Relaxed structures from a DFT study of N on O's site next to N on O's site in ZnO (P63mc)

They can include metastable forms, forms that only their symmetry keeps from distorting, and reference structures, such as a clean host or a free molecule. Many lattices were held, and may come from another functional. Learned potentials proposed many of the starting structures, and made any amorphous part.

A supercell with the defect (2 N, 68 O and 70 Zn atoms, charge -1, net moment 1 μB), relaxed in HSE06:
140
Lattice="0 11.2078 -5.2115 8.0885 -8.4059 -5.2115 -8.0885 -8.4059 -5.2115" pbc="T T T"
O -0.002 -9.337 -13.654
O -0.006 -3.735 -13.659
Zn 3.246 -1.863 -13.081
Zn -0.003 -7.471 -13.025
Zn -1.624 -4.665 -13.025
Zn 1.619 -4.659 -13.041
Zn -3.232 -1.882 -13.017
Zn 0.004 -1.864 -13.04
O -1.626 -10.268 -11.057
O 1.597 -10.233 -11.055
O -3.233 -7.472 -11.065
O -1.646 -4.661 -11.055
O 1.604 -4.662 -11.056
O -0.007 -1.876 -11.056
O 3.235 -1.867 -11.08
O 1.618 0.923 -11.06
O 4.862 0.939 -11.056
O -0.012 -13.064 -11.049
O -0.015 -7.455 -11.046
O 3.23 -7.456 -11.035
O -3.242 -1.898 -11.048
O -4.85 0.914 -11.043
O -1.617 0.906 -11.046
Zn 1.668 -12.133 -10.484
Zn 0.025 -14.931 -10.429
Zn -1.615 -12.135 -10.421
Zn -0.014 -9.325 -10.423
Zn -1.631 -6.518 -10.405
Zn 1.607 -6.529 -10.423
Zn -0.027 -3.744 -10.414
Zn 3.225 -3.73 -10.44
Zn -4.84 -0.952 -10.395
Zn -1.632 -0.963 -10.405
Zn 1.615 -0.948 -10.44
Zn 4.853 -0.936 -10.45
Zn -3.231 1.847 -10.416
Zn -6.46 1.859 -10.412
Zn -0.003 1.851 -10.432
Zn 3.236 1.861 -10.443
Zn 6.478 1.874 -10.427
Zn -3.292 -3.771 -10.345
O 1.611 -12.141 -8.468
O -4.875 -6.578 -8.485
O -6.515 -3.735 -8.481
O 3.235 -3.735 -8.457
O 6.461 -3.734 -8.453
O 1.612 -0.946 -8.458
O 4.85 -0.936 -8.463
O 0 1.863 -8.453
O 3.233 1.855 -8.464
O -4.853 4.663 -8.466
O 1.617 4.672 -8.456
O 4.851 4.667 -8.463
O -1.624 -12.145 -8.443
O -3.235 -9.343 -8.447
O -0.005 -9.346 -8.442
O 3.234 -9.338 -8.437
O -1.603 -6.556 -8.434
O 1.621 -6.54 -8.442
O 4.857 -6.536 -8.442
N -3.252 -3.746 -8.381
O 0.009 -3.748 -8.439
O -4.859 -0.91 -8.425
O -1.62 -0.924 -8.431
O -6.475 1.872 -8.434
O -3.235 1.868 -8.436
O 6.47 1.871 -8.448
O -1.616 4.664 -8.443
Zn -4.846 -10.277 -7.809
Zn -1.623 -10.277 -7.812
Zn 1.617 -10.284 -7.834
Zn 4.863 -10.268 -7.834
Zn -3.242 -7.457 -7.824
Zn 0.002 -7.477 -7.813
Zn 3.237 -7.472 -7.823
Zn -4.869 -4.681 -7.822
Zn -1.659 -4.657 -7.787
Zn 1.617 -4.669 -7.819
Zn 4.849 -4.665 -7.825
Zn -6.46 -1.881 -7.823
Zn -3.243 -1.912 -7.782
Zn -0.015 -1.881 -7.819
Zn 3.233 -1.868 -7.829
Zn 6.47 -1.867 -7.826
Zn -4.855 0.941 -7.803
Zn -1.618 0.932 -7.811
Zn 1.614 0.922 -7.835
Zn 4.855 0.931 -7.831
Zn -3.241 3.741 -7.828
Zn 0.001 3.731 -7.832
Zn 3.236 3.728 -7.847
Zn -1.605 6.537 -7.832
Zn 1.634 6.536 -7.814
N -4.823 -4.656 -5.867
O 1.611 0.925 -5.859
O -0.01 3.734 -5.856
O 3.208 3.718 -5.886
O -6.466 -7.495 -5.834
O -3.21 -7.515 -5.846
O 0.011 -7.487 -5.834
O 3.242 -7.473 -5.843
O 6.484 -7.465 -5.837
O -1.558 -4.678 -5.793
O 1.643 -4.669 -5.84
O 4.858 -4.666 -5.847
O 0.016 -1.863 -5.836
O 3.241 -1.866 -5.848
O -3.211 -1.815 -5.788
O -1.609 0.952 -5.832
O -3.243 3.74 -5.843
O -1.61 6.536 -5.843
O 1.625 6.539 -5.839
O 0.005 9.335 -5.828
Zn -4.819 -6.503 -5.27
Zn -1.619 -6.542 -5.218
Zn 1.619 -6.537 -5.222
Zn 4.862 -6.534 -5.226
Zn -3.24 -3.741 -5.24
Zn 0.027 -3.73 -5.202
Zn 3.25 -3.731 -5.211
Zn -4.854 -0.934 -5.215
Zn -1.594 -0.918 -5.201
Zn 1.627 -0.932 -5.21
Zn 4.852 -0.925 -5.211
Zn -3.234 1.872 -5.213
Zn 0.012 1.875 -5.212
Zn 3.229 1.863 -5.234
Zn -1.62 4.669 -5.221
Zn 1.613 4.664 -5.23
Zn 0.006 7.466 -5.209
O -3.208 -3.724 -3.217
O 0.022 -3.733 -3.219
O 3.248 -3.737 -3.234
O -1.598 -0.923 -3.217
O 1.624 -0.945 -3.232
O 0.003 1.869 -3.233
Zn 0.009 -1.87 -2.594
Zn -1.611 0.943 -2.603
Zn 1.617 0.926 -2.597
Zn -0.008 3.739 -2.601
